Relaxed structures: F-43m AgI(110) on F-43m GaAs(110)

3 cells of AgI(110) on 4 of GaAs(110), with [1-1-2] along [1-10]; the film is strained by +0.2% and +0.2% in the plane and −0.2% along its normal. The learned potential PET-MAD placed the film on the substrate, for up to three pairs of terminations. DFT then relaxed up to 6 Å on each side of the interface, with the rest of the substrate held and the rest of the film rigid, and the same atoms of each slab alone.

The interface (24 Ag, 48 As, 48 Ga and 24 I atoms), relaxed in r2SCAN+rVV10:
144
Lattice="7.9899 0 0 0 11.2994 0 0 0 53.76" pbc="T T F"
As 3.987 1.229 6.735
As 7.982 1.229 6.735
As 3.987 6.878 6.735
As 7.982 6.878 6.735
Ga 1.99 2.421 7.404
Ga 5.985 2.421 7.404
Ga 1.99 8.071 7.404
Ga 5.985 8.071 7.404
Ga 3.994 0.015 8.888
Ga 7.989 0.015 8.888
Ga 3.994 5.665 8.888
Ga 7.989 5.665 8.888
As 1.995 4.246 8.988
As 5.99 4.246 8.988
As 1.995 9.896 8.988
As 5.99 9.896 8.988
As 3.994 1.387 10.954
As 7.989 1.387 10.954
Ga 1.997 2.811 10.986
Ga 5.992 2.811 10.986
As 3.994 7.037 10.954
As 7.989 7.037 10.954
Ga 1.997 8.46 10.986
Ga 5.992 8.46 10.986
Ga 0 0 12.967
Ga 3.995 0 12.967
As 1.998 4.237 12.967
As 5.992 4.237 12.967
Ga 0 5.65 12.967
Ga 3.995 5.65 12.967
As 1.998 9.887 12.967
As 5.992 9.887 12.967
As 0 1.412 14.965
As 3.995 1.412 14.965
Ga 1.998 2.825 14.965
Ga 5.992 2.825 14.965
As 0 7.062 14.965
As 3.995 7.062 14.965
Ga 1.998 8.475 14.965
Ga 5.992 8.475 14.965
Ga 0 0 16.962
Ga 3.995 0 16.962
As 1.998 4.237 16.962
As 5.992 4.237 16.962
Ga 0 5.65 16.962
Ga 3.995 5.65 16.962
As 1.998 9.887 16.962
As 5.992 9.887 16.962
As 0 1.412 18.96
As 3.995 1.412 18.96
Ga 1.998 2.825 18.96
Ga 5.992 2.825 18.96
As 0 7.062 18.96
As 3.995 7.062 18.96
Ga 1.998 8.475 18.96
Ga 5.992 8.475 18.96
Ga 0 0 20.957
Ga 3.995 0 20.957
As 1.998 4.237 20.957
As 5.992 4.237 20.957
Ga 0 5.65 20.957
Ga 3.995 5.65 20.957
As 1.998 9.887 20.957
As 5.992 9.887 20.957
As 0 1.412 22.955
As 3.995 1.412 22.955
Ga 1.998 2.825 22.955
Ga 5.992 2.825 22.955
As 0 7.062 22.955
As 3.995 7.062 22.955
Ga 1.998 8.475 22.955
Ga 5.992 8.475 22.955
Ga 3.998 5.649 24.943
Ga 7.988 5.589 24.916
As 1.992 9.908 24.94
As 6.005 9.913 24.934
Ga 0.005 0.027 24.953
Ga 3.997 0.024 24.989
As 2.02 4.213 24.964
As 5.971 4.205 24.973
As 0.013 1.485 26.932
As 0.001 7.035 26.891
As 4.002 7.15 26.875
Ga 1.962 8.492 26.925
Ga 6.033 8.497 26.916
Ga 5.968 2.841 27.03
Ga 2.038 2.857 27.017
As 3.993 1.363 27.077
Ga 0.01 5.364 28.634
Ga 4.019 5.667 28.761
Ga 7.979 11.213 28.758
Ga 3.996 10.94 28.879
As 1.884 9.726 29.001
As 6.092 9.735 28.981
As 2.086 4.242 29.051
As 5.934 4.221 29.073
Ag 1.333 8.077 30.835
I 0.072 1.36 31.1
Ag 5.509 2.752 31.102
Ag 2.56 2.889 31.117
I 4.101 6.915 31.184
Ag 6.487 8.556 31.187
I 3.925 0.3 31.494
I 0.2 6.089 32.442
I 3.921 3.513 33.531
Ag 6.179 1.245 33.569
I 7.006 9.841 33.583
Ag 2.523 6.075 33.975
Ag 2.212 2.159 35.337
I 7.538 3.101 35.337
Ag 7.538 5.926 35.337
I 4.875 6.868 35.337
Ag 4.875 9.692 35.337
I 2.212 10.634 35.337
Ag 6.207 2.159 37.636
I 3.543 3.101 37.636
Ag 3.543 5.926 37.636
I 0.88 6.868 37.636
Ag 0.88 9.692 37.636
I 6.207 10.634 37.636
Ag 2.212 2.159 39.935
I 7.538 3.101 39.935
Ag 7.538 5.926 39.935
I 4.875 6.868 39.935
Ag 4.875 9.692 39.935
I 2.212 10.634 39.935
Ag 6.207 2.159 42.234
I 3.543 3.101 42.234
Ag 3.543 5.926 42.234
I 0.88 6.868 42.234
Ag 0.88 9.692 42.234
I 6.207 10.634 42.234
I 7.635 3.144 44.469
I 4.972 6.911 44.469
I 2.308 10.677 44.469
Ag 2.375 2.25 44.686
Ag 7.702 6.016 44.686
Ag 5.039 9.783 44.686
Ag 5.527 1.65 45.627
Ag 2.864 5.416 45.627
Ag 0.2 9.183 45.627
I 3.595 3.108 47.023
I 0.932 6.875 47.023
I 6.258 10.641 47.023

The strained slab of F-43m AgI(110) alone (24 Ag and 24 I atoms), relaxed in r2SCAN+rVV10:
48
Lattice="7.9899 0 0 0 11.2994 0 0 0 30.24" pbc="T T F"
I 7.395 3.486 6.931
I 4.731 7.254 6.933
I 2.07 11.018 6.933
Ag 1.4 2.117 8.266
Ag 6.725 5.885 8.267
Ag 4.064 9.652 8.264
Ag 6.534 2.057 9.15
Ag 3.87 5.824 9.151
Ag 1.207 9.591 9.15
I 3.781 3.046 9.425
I 1.118 6.813 9.426
I 6.444 10.579 9.425
Ag 2.233 2.155 11.623
I 7.559 3.097 11.623
Ag 7.559 5.922 11.623
I 4.896 6.863 11.623
Ag 4.896 9.688 11.623
I 2.233 10.63 11.623
Ag 6.228 2.155 13.922
I 3.564 3.097 13.922
Ag 3.564 5.922 13.922
I 0.901 6.863 13.922
Ag 0.901 9.688 13.922
I 6.228 10.63 13.922
Ag 2.233 2.155 16.221
I 7.559 3.097 16.221
Ag 7.559 5.922 16.221
I 4.896 6.863 16.221
Ag 4.896 9.688 16.221
I 2.233 10.63 16.221
Ag 6.228 2.155 18.52
I 3.564 3.097 18.52
Ag 3.564 5.922 18.52
I 0.901 6.863 18.52
Ag 0.901 9.688 18.52
I 6.228 10.63 18.52
I 7.656 3.14 20.755
I 4.993 6.907 20.755
I 2.329 10.673 20.755
Ag 2.396 2.246 20.971
Ag 7.723 6.012 20.971
Ag 5.06 9.779 20.971
Ag 5.548 1.645 21.913
Ag 2.885 5.412 21.913
Ag 0.222 9.178 21.913
I 3.616 3.104 23.309
I 0.953 6.87 23.309
I 6.28 10.637 23.309
